Relaxed crystal structures

LiCr2Mo3O12 (P-1), relaxed in r2SCAN+U:
{"group": "P-1", "cell": {"a": 6.671, "b": 6.834, "c": 11.329, "alpha": 78.36, "beta": 85.32, "gamma": 76.75}, "sites": [["Li", "2i", 0.1826, 0.4376, 0.0873], ["Cr", "2i", 0.1917, 0.2296, 0.8714], ["Cr", "2i", 0.1962, 0.8362, 0.4778], ["Mo", "2i", 0.2414, 0.3109, 0.5503], ["Mo", "2i", 0.2437, 0.9075, 0.1538], ["Mo", "2i", 0.2921, 0.7099, 0.8064], ["O", "2i", 0.1135, 0.731, 0.1107], ["O", "2i", 0.1108, 0.1276, 0.5015], ["O", "2i", 0.1622, 0.5184, 0.8967], ["O", "2i", 0.1631, 0.3334, 0.7031], ["O", "2i", 0.1695, 0.9437, 0.3008], ["O", "2i", 0.202, 0.1502, 0.0538], ["O", "2i", 0.205, 0.5571, 0.4512], ["O", "2i", 0.2007, 0.9467, 0.8562], ["O", "2i", 0.241, 0.7442, 0.6535], ["O", "2i", 0.4463, 0.3623, 0.1726], ["O", "2i", 0.4909, 0.1976, 0.8547], ["O", "2i", 0.4886, 0.8043, 0.4535]]}

LiCr2Mo3O12 (P21/c), relaxed in r2SCAN+U:
{"group": "P2_1/n", "cell": {"a": 9.116, "b": 9.213, "c": 12.453, "beta": 91.04}, "sites": [["Li", "4e", 0.2101, 0.271, 0.1922], ["Cr", "4e", 0.2528, 0.4631, 0.3743], ["Cr", "4e", 0.2463, 0.0238, 0.6133], ["Mo", "4e", 0.4742, 0.2499, 0.0151], ["Mo", "4e", 0.3902, 0.105, 0.3666], ["Mo", "4e", 0.3959, 0.3821, 0.6463], ["O", "4e", 0.0854, 0.0875, 0.1817], ["O", "4e", 0.0835, 0.3981, 0.9015], ["O", "4e", 0.3304, 0.1591, 0.0841], ["O", "4e", 0.392, 0.3676, 0.9206], ["O", "4e", 0.3525, -0.0345, 0.2652], ["O", "4e", 0.2764, 0.4736, 0.7322], ["O", "4e", 0.0849, 0.3722, 0.4445], ["O", "4e", 0.0739, 0.1576, 0.6166], ["O", "4e", 0.2483, 0.0745, 0.4636], ["O", "4e", 0.3592, 0.4396, 0.5143], ["O", "4e", 0.3363, 0.2858, 0.3154], ["O", "4e", 0.3707, 0.1926, 0.6515]]}
